Relaxed structures from a DFT study of the aqueous cleavage of the Si-O bond of Si(OH)3-OB(OH)2 (a cluster model of borosilicate glass) by water; 3 further explicit waters

They can include metastable forms and fragments. Learned potentials proposed many of the starting structures.

The reactants' complex (1 B, 13 H, 10 O and 1 Si atoms, singlet), relaxed in B3LYP-D4 in a continuum of water:
25
pbc="F F F"
O -1.209 -0.036 1.763
B -0.651 -1.255 1.496
O -0.248 -1.984 2.587
O -0.477 -1.771 0.235
Si -0.246 -1.39 -1.339
O -1.581 -0.727 -1.995
O 0.112 -2.749 -2.169
O 1.022 -0.371 -1.458
O 0.406 2.321 -0.975
O -2.071 1.397 -0.38
O 2.679 -0.241 0.602
O 1.131 1.757 1.681
H -1.573 0.462 0.99
H 0.161 -2.827 2.343
H -1.936 0.065 -1.521
H -0.562 -3.441 -2.253
H 0.696 1.454 -1.339
H -1.288 1.951 -0.619
H 0.693 2.996 -1.61
H 1.698 -0.389 -0.716
H -2.833 1.992 -0.315
H 2.184 0.458 1.101
H 2.649 -1.027 1.168
H 0.339 1.244 1.928
H 0.907 2.113 0.793

The products' complex (1 B, 13 H, 10 O and 1 Si atoms, singlet), relaxed in B3LYP-D4 in a continuum of water:
25
pbc="F F F"
O -0.657 -1.881 -2.978
B -0.733 -1.75 -1.617
O 0.357 -1.994 -0.829
O -1.927 -1.355 -1.049
Si -0.867 1.915 0.577
O -0.157 1.847 -0.893
O -2.03 3.066 0.538
O -1.612 0.497 0.942
O 0.184 2.269 1.773
O 0.086 -1.506 1.822
O 2.05 0.245 -0.981
O 2.152 0.408 1.825
H 0.214 -2.172 -3.287
H 0.208 -1.895 0.147
H 0.671 1.313 -0.989
H -1.772 3.979 0.341
H -1.853 -0.103 0.197
H 0.955 1.647 1.871
H -2.633 -1.208 -1.698
H -0.615 -0.82 1.746
H -0.245 -2.167 2.449
H 1.62 -0.634 -1.064
H 2.714 0.29 -1.685
H 1.565 -0.364 1.978
H 2.326 0.371 0.86

An intermediate (1 B, 13 H, 10 O and 1 Si atoms, singlet), relaxed in B3LYP-D4 in a continuum of water:
25
pbc="F F F"
O 3.894 -1.71 1.615
B 2.592 -1.271 1.478
O 1.626 -2.072 2.038
O 2.315 -0.108 0.825
Si 0.883 0.722 0.368
O 1.351 2.204 0.955
O 1.05 0.45 -1.279
O -0.157 -0.247 1.202
O -0.752 1.805 -0.172
O -2.702 0.502 -1.433
O -2.86 -0.115 1.243
O -0.853 -0.957 -2.717
H 4.529 -1.108 1.199
H 0.753 -1.645 1.887
H 2.231 2.187 1.358
H 1.877 -0.01 -1.49
H -1.141 -0.131 1.215
H -1.483 1.368 -0.7
H -0.531 2.63 -0.632
H -2.151 -0.106 -1.996
H -3.294 0.981 -2.032
H -3.221 -0.992 1.445
H -3.012 0.015 0.28
H -0.134 -0.507 -2.212
H -0.811 -1.886 -2.444

An intermediate (1 B, 13 H, 10 O and 1 Si atoms, singlet), relaxed in B3LYP-D4 in a continuum of water:
25
pbc="F F F"
O -0.845 2.501 0.955
B -1.441 1.369 0.396
O -2.795 1.199 0.585
O -0.656 0.524 -0.296
Si -0.795 -1.149 -0.815
O 0.176 -0.74 -2.151
O -2.482 -0.985 -0.904
O -0.848 -2.856 -1.24
O 2.558 0.334 -1.386
O 1.492 1.935 2.267
O 0.007 -1.589 0.635
O 2.139 -0.239 1.087
H -1.476 3.07 1.422
H -3.051 0.378 0.105
H 0.39 -1.506 -2.703
H -2.96 -1.811 -1.062
H -1.312 -3.066 -2.062
H 2.576 1.29 -1.553
H 1.688 0.018 -1.748
H 1.885 0.623 1.593
H 1.293 1.805 3.208
H 0.635 2.198 1.849
H 0.151 -2.545 0.71
H 1.28 -0.796 0.978
H 2.391 0.038 0.13
